Relaxed point defects in Er2Se3O9 (P-1)

Each is one defect in a periodic cell, named by the atoms that it adds and removes. Nearby atoms may have rearranged, and its site needn't be the most stable one. Unless it was free, the lattice is the bulk crystal's, which may come from another functional.

One interstitial Se atom (Er12O54Se19, charge +4), loosely relaxed in r2SCAN:
85
Lattice="-0.213 -5.5647 8.1822 -0.6731 9.0971 8.1659 -10.2007 -7.3125 -0.0011" pbc="T T T"
O -3.603 -2.999 0.904
O -8.306 -5.5 1.208
Se -8.655 -7.157 1.443
O -5.745 -4.915 1.503
O -10.005 -7.081 2.43
O -7.052 -2.334 2.793
O -3.413 0.692 2.852
Se -3.747 -0.876 3.321
Er -6.957 -4.451 3.42
O -9.168 -4.546 3.525
O -4.669 -4.352 3.744
O -1.464 3.015 3.7
O -2.486 -1.139 4.485
O -4.95 -0.711 4.538
O -8.216 -8.57 4.672
Se -10.343 -4.542 4.805
Er -7.17 -0.918 4.761
Se -3.354 -4.453 4.901
Er -0.285 -1.042 4.883
O -0.33 1.16 5.182
O -7.041 -3.131 5.283
O -3.511 -6.025 5.418
O -0.204 -3.264 5.45
O -6.998 -5.608 5.575
O -3.828 1.761 5.776
Er -10.659 -0.585 6.365
Er -6.968 -7.683 6.497
Se -6.573 -4.214 6.545
Er -3.716 -0.489 6.501
Se -3.565 3.207 6.596
O -8.457 -0.771 6.727
O -1.472 -0.787 6.847
O -9.174 -7.859 6.884
O -5.953 -0.691 6.935
O -3.861 -2.55 7.122
O -0.501 4.626 7.084
O -7.764 -4.095 7.718
Se -7.298 -0.133 7.824
O -4.854 3.374 7.827
Se -10.498 -7.398 7.874
Se -3.652 -7.426 7.855
O -0.707 -4.3 7.913
Se -6.879 3.596 8.156
Se -3.83 -3.592 8.426
O -6.623 -6.881 8.542
Se -0.607 3.774 8.495
O -10.527 -0.286 8.608
O -3.409 0.47 8.552
O -10.322 -8.518 9.118
O -7.387 -1.141 9.167
O -5.191 -3.126 9.362
O -1.867 4.785 9.435
O -2.734 -2.794 9.496
O -9.614 -3.047 9.571
Se -1.548 6.702 9.664
Se -7.788 -6.781 9.757
Er -7.371 -3.243 9.806
Se -4.582 0.591 9.75
Er -0.622 -3.101 9.882
Er -4.187 4.183 10.027
O -7.368 -5.392 10.675
O -4.147 2.006 10.651
O -7.933 1.833 10.778
O -0.785 2.321 10.909
O -4.108 -0.481 11.015
O -0.748 6.547 11.138
Se -0.81 0.726 11.431
Er -3.937 -2.714 11.477
O -6.124 -2.9 11.741
Se -7.707 0.26 11.666
Er -10.786 -2.969 11.771
O -2.843 4.493 11.807
O -8.587 -2.656 11.897
O -9.684 -6.627 12.538
O -6.426 0.836 12.583
O -1.962 0.81 12.719
Er -4.148 0.92 12.946
Se -7.271 -2.788 13.009
O -4.198 -1.338 13.496
O -7.454 -4.332 13.58
O -10.783 -3.945 13.927
Se -10.444 -2.496 14.834
O -5.445 1.09 14.87
O -2.946 1.086 15.151
O -7.565 -0.691 15.458

One interstitial Se atom (Er12O54Se19, charge +3, atomic moments summing to 0.7 μB), loosely relaxed in r2SCAN:
85
Lattice="-0.213 -5.5647 8.1822 -0.6731 9.0971 8.1659 -10.2007 -7.3125 -0.0011" pbc="T T T"
O -3.548 -3.024 0.887
O -8.228 -5.363 1.255
Se -8.592 -7.037 1.417
O -5.689 -4.863 1.466
O -9.901 -6.96 2.439
O -7.05 -2.329 2.785
O -3.484 0.657 2.836
Se -3.758 -0.914 3.33
Er -6.95 -4.451 3.382
O -9.177 -4.483 3.554
O -4.683 -4.352 3.71
O -1.482 2.976 3.717
O -2.495 -1.112 4.504
O -4.964 -0.76 4.549
O -8.213 -8.478 4.668
Se -10.354 -4.543 4.827
Er -7.188 -0.93 4.779
Se -3.395 -4.435 4.882
Er -0.279 -1.064 4.886
O -0.288 1.149 5.188
O -7.016 -3.138 5.275
O -3.547 -6.009 5.397
O -0.185 -3.267 5.42
O -7.003 -5.612 5.568
O -3.836 1.747 5.735
Er -10.675 -0.619 6.435
Er -6.964 -7.681 6.495
Se -6.569 -4.222 6.536
Er -3.719 -0.483 6.503
Se -3.555 3.186 6.579
O -8.448 -0.8 6.762
O -9.17 -7.891 6.906
O -1.476 -0.793 6.851
O -5.951 -0.659 6.94
O -3.871 -2.537 7.144
O -0.678 4.664 7.183
O -7.768 -4.084 7.702
Se -7.301 -0.124 7.84
O -4.851 3.339 7.792
Se -10.501 -7.39 7.868
Se -3.656 -7.424 7.864
O -0.621 -4.256 7.921
Se -6.872 3.622 8.154
Se -3.859 -3.599 8.433
O -6.625 -6.868 8.541
Se -0.603 3.597 8.473
O -10.484 0.028 8.594
O -3.416 0.473 8.556
O -10.356 -8.479 9.143
O -7.36 -1.131 9.186
O -5.216 -3.128 9.369
O -1.959 4.06 9.432
O -2.746 -2.836 9.513
O -9.679 -3.008 9.56
Se -1.535 7.009 9.672
Se -7.794 -6.775 9.755
Er -7.442 -3.234 9.802
Se -4.582 0.556 9.768
Er -0.623 -3.072 9.888
Er -4.101 4.13 9.976
O -7.383 -5.389 10.676
O -4.188 1.968 10.687
O -7.86 1.892 10.771
O -10.749 -5.084 10.963
O -4.075 -0.516 11.017
O -10.93 -0.655 11.145
Er -3.965 -2.745 11.492
Se -0.754 0.663 11.497
Er -10.848 -2.957 11.625
O -6.161 -2.896 11.733
Se -7.726 0.309 11.65
O -2.863 4.532 11.811
O -8.626 -2.645 11.875
O -9.671 -6.782 12.645
O -6.418 0.785 12.584
O -1.95 0.847 12.734
Se -7.321 -2.79 12.993
Er -4.132 0.926 12.955
O -4.189 -1.346 13.488
O -7.503 -4.341 13.555
O -10.835 -3.961 13.898
Se -10.423 -2.531 14.774
O -5.452 1.092 14.875
O -2.967 1.149 15.114
O -7.547 -0.69 15.413

O in place of one Er atom (Er11O55Se18, charge +1, atomic moments summing to 1.7 μB), loosely relaxed in r2SCAN:
84
Lattice="-0.213 -5.5647 8.1822 -0.6731 9.0971 8.1659 -10.2007 -7.3125 -0.0011" pbc="T T T"
O -3.468 -2.834 1.095
O -8.201 -4.989 1.21
O -5.72 -4.744 1.323
Se -0.628 -1.356 1.602
O -0.279 0.085 2.498
O -7.247 -2.356 2.806
O -3.514 0.63 2.775
Er -6.951 -4.604 3.312
Se -3.782 -0.918 3.329
O -9.149 -4.864 3.639
O -4.699 -4.368 3.63
O -1.39 2.944 3.683
O -2.416 -1.434 4.116
O -5.012 -0.976 4.434
O -8.276 -8.129 4.583
Er -0.255 -1.012 4.734
Se -3.426 -4.493 4.798
Er -7.258 -0.998 4.758
Se -10.348 -4.636 4.86
O -7.128 -3.228 5.249
O -10.304 -10.525 5.307
O -3.659 -6.034 5.399
O -0.503 1.117 5.357
O -3.797 1.801 5.478
O -6.93 -5.687 5.7
Er -7.005 -7.86 6.495
Se -6.536 -4.23 6.522
Se -3.306 3.042 6.514
Er -0.555 6.836 6.51
O -6.025 -0.97 6.799
O -8.524 -0.674 6.787
O -9.393 -8.051 6.928
O -3.495 -2.372 6.948
O -1.59 -1.124 6.852
O -3.053 -1.076 7.155
O -0.62 4.776 7.178
O -7.681 -4.085 7.753
O -0.802 -4.107 7.785
Se -7.184 -0.251 7.774
O -4.441 3.164 7.771
Se -3.674 -7.365 7.935
Se -0.419 -0.208 7.989
Se -3.705 -3.539 8.446
Se -7.521 3.652 8.409
O -10.35 0.416 8.545
Se -0.591 3.69 8.453
O -6.72 -7 8.551
O -5.115 -3.051 9.203
O -7.269 -1.142 9.187
O -10.482 -8.551 9.274
O -2.487 0.751 9.326
O -1.913 4.21 9.424
O -9.617 -2.965 9.524
O -2.636 -2.845 9.542
Se -7.885 -6.802 9.748
Se -4.085 0.594 9.744
Er -7.422 -3.249 9.828
Er -4.165 4.114 9.818
Er -0.396 -3.349 9.897
O -7.394 -5.416 10.644
O -4.359 1.98 10.735
O -10.636 -4.987 11.018
O -10.861 -0.596 10.996
O -7.496 2.308 10.971
O -4.089 -0.517 11.074
Er -10.857 -2.818 11.533
Se -7.738 0.758 11.525
Se -0.813 0.79 11.541
Er -3.88 -2.696 11.626
O -6.093 -2.911 11.671
O -2.889 4.402 11.757
O -8.57 -2.658 11.854
O -9.758 -6.776 12.722
O -6.494 0.599 12.718
O -2.023 1.041 12.736
Se -7.248 -2.817 12.961
Er -4.253 0.884 13.004
O -7.413 -4.392 13.477
O -3.967 -1.294 13.537
O -10.912 -3.895 13.855
Se -10.495 -2.486 14.748
O -5.464 1.013 15.014
O -2.982 1.219 15.202
O -7.806 -0.824 15.323

O in place of one Er atom (Er11O55Se18, charge +3, atomic moments summing to 1.7 μB), loosely relaxed in r2SCAN:
84
Lattice="-0.213 -5.5647 8.1822 -0.6731 9.0971 8.1659 -10.2007 -7.3125 -0.0011" pbc="T T T"
O -8.17 -4.979 1.204
O -5.671 -4.685 1.358
Se -0.498 -1.396 1.608
O -3.656 -2.161 1.69
O -0.241 0.066 2.506
O -7.43 -2.379 2.732
Se -3.699 -1.102 3.036
Er -6.988 -4.594 3.317
O -9.168 -4.872 3.652
O -1.431 2.867 3.671
O -4.707 -4.552 3.752
O -5.047 -1.365 3.904
O -2.399 -1.507 3.957
O -8.281 -8.103 4.597
Er -7.207 -1.017 4.621
Er -0.275 -1.007 4.72
Se -10.381 -4.648 4.857
Se -3.443 -4.544 4.917
O -7.132 -3.215 5.227
O -10.331 -10.509 5.332
O -0.504 1.114 5.395
O -3.834 1.779 5.49
O -3.611 -6.123 5.571
O -6.937 -5.675 5.723
Er -7.049 -7.849 6.505
Se -6.558 -4.204 6.52
Er -10.659 -0.431 6.526
Se -3.379 3.057 6.483
O -5.918 -1.026 6.723
O -1.608 -1.091 6.828
O -8.446 -0.742 6.753
O -9.395 -8.065 6.95
O -3.48 -2.345 6.915
O -3.035 -1.059 7.128
O -0.752 4.834 7.214
Se -3.689 -7.006 7.749
O -7.707 -4.038 7.74
Se -7.098 -0.35 7.699
O -0.823 -4.132 7.798
O -4.414 3.211 7.81
Se -0.403 -0.192 8.013
Se -3.721 -3.537 8.42
Se -7.465 3.682 8.433
O -6.751 -6.977 8.537
Se -0.712 3.755 8.495
O -10.193 0.416 8.574
O -5.114 -3.051 9.201
O -7.186 -1.147 9.155
O -2.488 0.783 9.244
O -10.523 -8.561 9.274
O -9.676 -2.963 9.526
O -2.638 -2.883 9.516
O -2 4.335 9.497
Se -7.963 -6.79 9.683
Se -4.064 0.557 9.668
Er -7.473 -3.273 9.83
Er -0.38 -3.37 9.894
Er -4.182 4.052 9.957
O -7.473 -5.423 10.619
O -3.793 -5.114 10.666
O -4.338 1.946 10.715
O -10.749 -4.974 11.037
O -10.735 -0.607 11.027
O -4.035 -0.547 11.029
O -7.492 2.318 10.978
Er -3.884 -2.761 11.534
Se -7.744 0.777 11.545
O -6.091 -2.918 11.65
Er -10.852 -2.817 11.604
Se -0.835 0.795 11.598
O -8.571 -2.73 11.87
O -2.913 4.335 11.889
O -9.737 -6.682 12.746
O -6.49 0.64 12.756
O -2.036 1.028 12.838
Er -4.272 0.835 12.865
Se -7.232 -2.863 12.959
O -7.31 -4.45 13.461
O -4 -1.29 13.515
O -10.85 -3.873 13.885
Se -10.492 -2.444 14.78
O -5.376 1.017 15.142
O -7.727 -0.809 15.336
O -2.898 1.424 15.568

O in place of one Er atom (Er11O55Se18, charge -1), loosely relaxed in r2SCAN:
84
Lattice="-0.213 -5.5647 8.1822 -0.6731 9.0971 8.1659 -10.2007 -7.3125 -0.0011" pbc="T T T"
O -8.209 -4.97 1.22
O -5.724 -4.757 1.334
Se -0.682 -1.363 1.615
O -0.27 0.076 2.488
O -6.859 -6.769 2.831
O -7.201 -2.34 2.828
Se -3.834 -0.914 3.195
Er -6.939 -4.578 3.317
O -9.132 -4.861 3.649
O -4.688 -4.39 3.617
O -1.364 2.959 3.718
O -2.432 -1.286 4.097
O -5.002 -0.796 4.386
O -8.322 -8.135 4.593
Er -0.375 -1.028 4.737
Se -3.413 -4.492 4.785
Se -10.32 -4.636 4.883
Er -7.109 -0.961 4.871
O -7.071 -3.239 5.25
O -10.337 -10.542 5.309
O -3.649 -6.031 5.387
O -0.47 1.12 5.382
O -3.718 1.789 5.529
O -6.936 -5.692 5.708
Er -7.024 -7.858 6.485
Se -6.522 -4.242 6.537
Er -10.672 -0.511 6.494
Se -3.318 3.057 6.563
O -9.42 -8.07 6.935
O -1.608 -1.182 6.89
O -6.032 -0.95 6.884
O -8.493 -0.662 6.851
O -3.503 -2.488 6.989
O -3.102 -1.197 7.215
O -0.617 4.75 7.191
O -7.688 -4.085 7.742
O -0.795 -4.12 7.806
O -4.486 3.078 7.796
Se -3.641 -7.468 7.902
Se -7.17 -0.174 7.852
Se -0.452 -0.24 8
Se -7.531 3.654 8.42
O -6.76 -7.009 8.54
Se -3.696 -3.629 8.547
O -10.419 0.385 8.548
Se -0.571 3.649 8.452
O -4.061 6.02 9.071
O -5.132 -3.082 9.192
O -7.279 -1.149 9.232
O -10.48 -8.577 9.287
O -2.489 0.741 9.286
O -1.903 4.125 9.425
O -9.613 -2.987 9.527
O -2.63 -2.821 9.563
Se -4.067 0.497 9.722
Se -7.883 -6.793 9.784
Er -7.402 -3.208 9.812
Er -4.167 3.999 9.828
Er -0.404 -3.356 9.921
O -7.376 -5.387 10.612
O -4.363 1.894 10.731
O -3.73 -4.854 10.907
O -10.618 -4.995 11.032
O -10.913 -0.618 10.993
O -4.006 -0.575 11.094
Er -10.849 -2.847 11.523
Se -7.788 0.768 11.528
Se -0.723 0.753 11.552
O -6.1 -2.898 11.689
Er -3.869 -2.767 11.68
O -2.877 4.382 11.747
O -8.577 -2.608 11.85
O -9.676 -6.725 12.748
O -6.522 0.583 12.694
O -1.966 0.981 12.732
Se -7.259 -2.763 12.967
Er -4.216 0.86 12.963
O -7.463 -4.322 13.506
O -4.038 -1.301 13.588
O -10.912 -3.904 13.871
Se -10.505 -2.49 14.75
O -5.477 1.037 14.952
O -2.969 1.214 15.092
O -7.807 -0.812 15.339

O in place of one Er atom (Er11O55Se18, charge -3), loosely relaxed in r2SCAN:
84
Lattice="-0.213 -5.5647 8.1822 -0.6731 9.0971 8.1659 -10.2007 -7.3125 -0.0011" pbc="T T T"
O -8.356 -5.241 0.832
O -5.737 -4.887 1.266
Se -0.712 -1.302 1.604
O -0.322 0.107 2.498
O -7.376 -2.197 2.83
O -3.636 0.557 2.765
Se -3.821 -1.007 3.347
O -4.773 -4.041 3.385
O -9.143 -4.859 3.507
O -1.411 2.996 3.704
O -8.252 -8.183 4.537
O -2.52 -1.061 4.492
O -4.208 -3.545 4.639
O -5.011 -0.795 4.569
Se -10.215 -4.561 4.751
Er -7.23 -1.113 4.78
Er -0.234 -0.912 4.808
O -3.781 -6.104 5.243
Se -2.933 -4.67 5.172
O -10.339 -10.515 5.277
O -0.411 1.223 5.368
O -7.265 -3.119 5.545
O -3.688 1.66 5.654
O -7.165 -5.743 5.933
Er -6.979 -7.865 6.481
Er -10.683 -0.485 6.495
Er -3.727 -0.518 6.476
Se -6.62 -4.286 6.576
Se -3.261 3.067 6.567
O -1.506 -0.794 6.798
O -8.466 -0.704 6.808
O -9.234 -7.994 6.917
O -5.925 -0.621 6.977
O -3.728 -2.572 7.182
O -0.639 4.793 7.203
O -0.839 -4.157 7.713
O -4.435 3.194 7.751
Se -10.544 -7.448 7.88
Se -3.637 -7.449 7.898
O -7.667 -4.132 7.929
Se -7.283 -0.065 7.878
Se -7.492 3.566 8.33
Se -3.789 -3.635 8.476
Se -0.575 3.693 8.469
O -6.591 -7.056 8.605
O -3.367 0.346 8.561
O -10.412 0.359 8.568
O -7.309 -1.162 9.144
O -3.964 6.092 9.105
O -10.535 -8.52 9.165
O -5.098 -3.042 9.413
O -1.916 4.148 9.442
O -9.627 -2.929 9.546
O -2.609 -3.027 9.562
Se -7.819 -6.706 9.726
Er -10.524 -10.604 9.835
Se -4.561 0.482 9.751
Er -7.362 -3.211 9.851
Er -4.304 4.103 9.943
O -7.552 1.583 10.44
O -7.289 -5.307 10.612
O -4.152 1.887 10.65
O -10.716 -5.029 10.951
O -4.058 -0.585 11.019
O -0.862 6.722 11.017
Er -10.842 -2.828 11.495
Er -3.834 -2.82 11.54
Se -7.741 0.38 11.526
Se -0.77 0.737 11.538
O -6.084 -2.881 11.786
O -2.848 4.29 11.808
O -8.602 -2.72 11.883
O -9.739 -6.671 12.738
O -6.43 0.63 12.679
O -1.996 0.965 12.73
Se -7.292 -2.843 13.019
Er -4.23 0.812 12.966
O -7.454 -4.425 13.502
O -3.963 -1.411 13.495
O -10.918 -3.905 13.802
Se -10.502 -2.48 14.716
O -5.403 0.934 14.964
O -2.931 1.299 15.085
O -7.733 -0.83 15.268

O in place of one Er atom (Er11O55Se18, charge -5), loosely relaxed in r2SCAN:
84
Lattice="-0.213 -5.5647 8.1822 -0.6731 9.0971 8.1659 -10.2007 -7.3125 -0.0011" pbc="T T T"
O -8.181 -4.987 1.209
O -5.755 -4.651 1.412
O -0.248 0.026 2.305
O -7.249 -2.327 2.84
O -7.015 -6.737 2.896
Se -3.959 -0.943 3.158
O -3.532 0.668 3.224
Er -7.093 -4.538 3.34
O -9.416 -4.759 3.5
O -4.709 -4.357 3.67
O -2.527 -1.662 3.772
O -5.038 -1.149 4.44
Er -0.539 -1.202 4.525
O -8.408 -8.133 4.697
O -1.505 3.364 4.661
Se -3.357 -4.374 4.799
Er -7.16 -0.949 4.809
Se -10.321 -4.812 5.008
O -0.22 -3.436 5.029
O -0.704 0.909 5.029
O -7.35 -3.171 5.209
O -3.531 -5.913 5.455
O -6.783 -5.529 5.653
O -3.894 1.903 5.67
Er -10.688 -0.572 6.368
Se -6.441 -4.007 6.451
O -10.369 -8.816 6.629
Er -7.037 -7.564 6.608
Se -3.462 3.195 6.622
O -8.519 -0.722 6.75
O -4.786 -7.883 6.848
O -2.628 -2.364 6.945
O -6.073 -0.907 6.884
O -3.9 -2.993 7.048
O -0.558 4.73 7.176
O -7.178 -9.64 7.255
O -8.968 -6.807 7.373
O -0.682 -4.357 7.61
Se -10.482 -7.536 7.728
O -7.51 -3.994 7.758
Se -7.263 -0.172 7.81
Se -3.558 -7.407 7.939
O -4.63 3.183 7.891
Se -4.15 -4.161 8.434
O -10.309 0.326 8.392
Se -0.576 3.565 8.37
Se -7.502 3.813 8.396
O -6.565 -6.932 8.719
O -4.028 6.032 9.062
O -10.141 -8.394 9.153
O -7.383 -1.138 9.2
O -1.895 4.071 9.358
O -9.579 -3.173 9.461
O -2.574 0.788 9.452
O -5.069 -3.153 9.573
Er -0.528 -3.231 9.603
Se -1.277 7.699 9.599
Se -7.833 -6.718 9.811
Er -7.277 -3.204 9.844
Se -4.165 0.547 9.786
Er -4.231 4.044 9.89
O -2.301 -2.642 10.247
O -7.308 -5.36 10.762
O -10.858 -0.697 10.8
O -4.525 1.966 10.77
O -10.665 -5.166 10.861
O -4.216 -0.48 11.179
Er -10.874 -2.995 11.386
Se -0.829 0.617 11.461
Er -3.78 -2.723 11.65
Se -7.855 0.81 11.66
O -2.888 4.324 11.683
O -8.626 -2.669 11.812
O -6.148 -2.746 11.79
O -2.041 0.999 12.646
O -9.753 -6.774 12.653
O -6.577 0.757 12.817
Se -7.349 -2.729 12.994
Er -4.278 0.952 12.999
O -7.457 -4.307 13.527
O -10.733 -4.03 13.698
O -4.235 -1.144 13.712
Se -10.451 -2.539 14.526
O -2.938 1.206 15.074

O in place of one Er atom (Er11O55Se18, charge +2, atomic moments summing to 0.9 μB), loosely relaxed in r2SCAN:
84
Lattice="-0.213 -5.5647 8.1822 -0.6731 9.0971 8.1659 -10.2007 -7.3125 -0.0011" pbc="T T T"
O -8.171 -4.986 1.205
O -5.677 -4.686 1.352
Se -0.515 -1.379 1.609
O -3.667 -2.175 1.677
O -0.248 0.08 2.512
O -7.435 -2.378 2.735
Se -3.707 -1.12 3.036
Er -6.985 -4.592 3.309
O -9.163 -4.862 3.651
O -4.709 -4.565 3.727
O -1.42 2.893 3.675
O -2.404 -1.53 3.948
O -5.054 -1.398 3.899
O -8.287 -8.102 4.594
Er -7.21 -1.017 4.633
Er -0.282 -0.999 4.718
Se -10.377 -4.638 4.859
Se -3.442 -4.563 4.888
O -7.137 -3.221 5.221
O -10.334 -10.504 5.326
O -0.504 1.122 5.385
O -3.862 1.812 5.468
O -3.611 -6.133 5.554
O -6.94 -5.68 5.725
Er -7.064 -7.847 6.507
Se -6.558 -4.207 6.517
Er -10.653 -0.424 6.536
Se -3.316 3.036 6.494
O -5.931 -1.031 6.705
O -1.604 -1.089 6.828
O -8.445 -0.718 6.751
O -9.4 -8.058 6.934
O -3.484 -2.36 6.946
O -3.046 -1.054 7.148
O -0.696 4.855 7.228
O -7.709 -4.041 7.736
Se -7.086 -0.327 7.693
Se -3.693 -7.017 7.767
O -0.82 -4.118 7.797
O -4.394 3.196 7.806
Se -0.425 -0.201 7.997
Se -3.712 -3.538 8.421
Se -7.468 3.68 8.428
O -6.772 -6.977 8.539
Se -0.683 3.758 8.492
O -10.209 0.441 8.575
O -7.177 -1.147 9.139
O -5.116 -3.06 9.2
O -10.506 -8.564 9.265
O -2.467 0.756 9.283
O -9.656 -2.967 9.542
O -2.64 -2.891 9.541
O -1.979 4.335 9.489
Se -7.976 -6.782 9.694
Se -4.056 0.551 9.673
Er -7.457 -3.257 9.824
Er -0.389 -3.356 9.9
Er -4.175 4.018 9.907
O -7.47 -5.418 10.623
O -3.807 -5.133 10.675
O -4.332 1.939 10.714
O -10.74 -0.593 11.022
O -4.049 -0.547 11.036
O -7.492 2.317 10.979
O -10.742 -4.968 11.052
Se -7.743 0.777 11.549
O -6.101 -2.907 11.638
Er -10.851 -2.806 11.588
Er -3.892 -2.756 11.584
Se -0.837 0.8 11.604
O -8.571 -2.704 11.878
O -2.909 4.321 11.862
O -9.736 -6.69 12.751
O -6.496 0.64 12.764
O -2.032 1.034 12.847
Er -4.267 0.799 12.891
Se -7.227 -2.858 12.957
O -7.328 -4.448 13.444
O -3.985 -1.284 13.532
O -10.857 -3.865 13.886
Se -10.493 -2.436 14.776
O -5.395 1.021 15.156
O -7.741 -0.804 15.335
O -2.911 1.403 15.561

O in place of one Er atom (Er11O55Se18, charge +4, atomic moments summing to 0.8 μB), loosely relaxed in r2SCAN:
84
Lattice="-0.213 -5.5647 8.1822 -0.6731 9.0971 8.1659 -10.2007 -7.3125 -0.0011" pbc="T T T"
O -8.164 -4.974 1.212
O -5.663 -4.692 1.365
O -3.631 -2.186 1.709
O -0.244 0.063 2.495
O -7.441 -2.375 2.732
Se -3.692 -1.086 3.046
Er -6.991 -4.597 3.329
O -9.178 -4.885 3.646
O -1.447 2.84 3.643
O -4.705 -4.521 3.772
O -5.045 -1.334 3.917
O -2.387 -1.471 3.976
O -8.28 -8.109 4.595
Er -7.205 -1.018 4.616
Er -0.265 -1.016 4.726
Se -10.399 -4.659 4.84
Se -3.442 -4.532 4.939
O -7.132 -3.208 5.228
O -10.322 -10.518 5.329
O -7.1 1.114 5.29
O -0.517 1.106 5.391
O -3.8 1.735 5.512
O -3.62 -6.112 5.566
O -6.952 -5.672 5.72
Er -7.038 -7.851 6.505
Se -6.567 -4.206 6.517
Er -10.657 -0.462 6.509
Se -3.43 3.057 6.462
O -1.613 -1.082 6.838
O -5.903 -1.008 6.76
O -8.443 -0.786 6.777
O -3.487 -2.291 6.881
O -9.392 -8.055 6.952
O -3.012 -1.048 7.127
O -0.817 4.789 7.19
O -7.712 -4.03 7.739
Se -7.11 -0.365 7.719
Se -3.69 -7.013 7.769
O -0.816 -4.137 7.791
O -4.406 3.211 7.813
Se -0.375 -0.17 8.025
Se -3.734 -3.527 8.394
Se -7.461 3.682 8.438
O -6.735 -6.976 8.541
Se -0.738 3.734 8.498
O -10.18 0.398 8.564
O -5.112 -3.037 9.193
O -7.19 -1.136 9.188
O -2.527 0.791 9.198
O -10.531 -8.547 9.275
O -9.692 -2.967 9.505
O -2.634 -2.88 9.473
O -2.01 4.328 9.508
Se -7.952 -6.787 9.678
Se -4.094 0.572 9.667
Er -7.495 -3.277 9.828
Se -1.139 7.696 9.772
Er -0.368 -3.363 9.873
Er -4.177 4.081 10.006
O -7.478 -5.419 10.62
O -3.788 -5.102 10.654
O -4.321 1.962 10.733
O -10.763 -4.99 11.017
O -10.739 -0.617 11.023
O -4.035 -0.545 11.028
O -7.485 2.318 10.984
Er -3.88 -2.749 11.465
Er -10.854 -2.846 11.607
Se -7.729 0.777 11.552
Se -0.83 0.782 11.603
O -6.078 -2.939 11.656
O -8.57 -2.749 11.855
O -2.909 4.349 11.914
O -9.731 -6.657 12.756
O -6.484 0.652 12.774
Er -4.271 0.871 12.842
O -2.039 1.013 12.844
Se -7.238 -2.867 12.953
O -3.987 -1.297 13.514
O -10.84 -3.89 13.882
Se -10.483 -2.459 14.773
O -5.364 1.013 15.148
O -7.719 -0.81 15.341
O -2.892 1.432 15.588

O in place of one Er atom (Er11O55Se18, charge -2, atomic moments summing to 0.9 μB), loosely relaxed in r2SCAN:
84
Lattice="-0.213 -5.5647 8.1822 -0.6731 9.0971 8.1659 -10.2007 -7.3125 -0.0011" pbc="T T T"
O -8.192 -4.998 1.185
O -5.709 -4.796 1.35
Se -0.672 -1.324 1.566
O -0.278 0.115 2.43
O -7.138 -2.361 2.816
O -3.58 0.683 2.774
O -6.914 -6.79 2.866
Se -3.897 -0.954 3.185
Er -6.937 -4.596 3.313
O -9.137 -4.801 3.578
O -4.678 -4.376 3.64
O -1.377 2.994 3.69
O -2.465 -1.357 4.022
O -5.022 -0.869 4.421
O -8.341 -8.154 4.666
Er -0.434 -1.016 4.704
Se -10.309 -4.604 4.829
Se -3.393 -4.483 4.796
Er -7.159 -0.972 4.812
O -10.305 -10.565 5.235
O -7.166 -3.233 5.232
O -0.434 1.145 5.309
O -3.626 -6.019 5.41
O -3.751 1.784 5.519
O -6.845 -5.654 5.679
Se -6.533 -4.182 6.517
Er -10.694 -0.516 6.453
Er -6.972 -7.783 6.556
Se -3.313 3.031 6.558
O -1.122 -1.127 6.764
O -8.541 -0.669 6.819
O -6.125 -1.051 6.853
O -3.628 -2.514 7.107
O -0.628 4.739 7.17
O -8.955 -7.586 7.287
O -3.716 -1.279 7.539
O -7.693 -4.109 7.74
O -0.816 -4.121 7.744
Se -7.214 -0.22 7.83
O -4.479 3.077 7.796
Se -10.547 -7.477 7.906
Se -3.599 -7.484 7.929
Se -7.509 3.649 8.396
Se -0.575 3.631 8.424
O -10.407 0.409 8.498
O -6.501 -6.931 8.639
Se -3.767 -3.785 8.608
O -4.018 5.992 9.088
O -10.437 -8.539 9.233
O -7.33 -1.185 9.216
O -5.18 -3.181 9.261
O -2.541 0.806 9.358
O -1.905 4.103 9.404
O -9.619 -3.002 9.498
O -2.679 -2.941 9.577
Se -7.766 -6.801 9.754
Er -0.415 -3.256 9.835
Er -7.414 -3.247 9.827
Se -4.111 0.523 9.754
Er -4.161 3.976 9.839
O -7.369 -5.395 10.676
O -4.429 1.907 10.796
O -10.912 -0.605 10.93
O -10.631 -4.998 11.002
O -4.054 -0.58 11.107
Er -10.855 -2.839 11.484
Se -0.758 0.747 11.495
Se -7.82 0.751 11.594
O -6.114 -2.867 11.709
Er -3.878 -2.769 11.673
O -2.873 4.369 11.743
O -8.594 -2.652 11.838
O -9.71 -6.75 12.695
O -6.526 0.595 12.732
O -1.991 0.981 12.691
Se -7.286 -2.772 12.973
Er -4.227 0.86 12.969
O -7.453 -4.335 13.513
O -3.999 -1.305 13.595
O -10.911 -3.917 13.831
Se -10.514 -2.493 14.705
O -5.417 1.015 14.973
O -2.93 1.216 15.106
O -7.749 -0.792 15.342
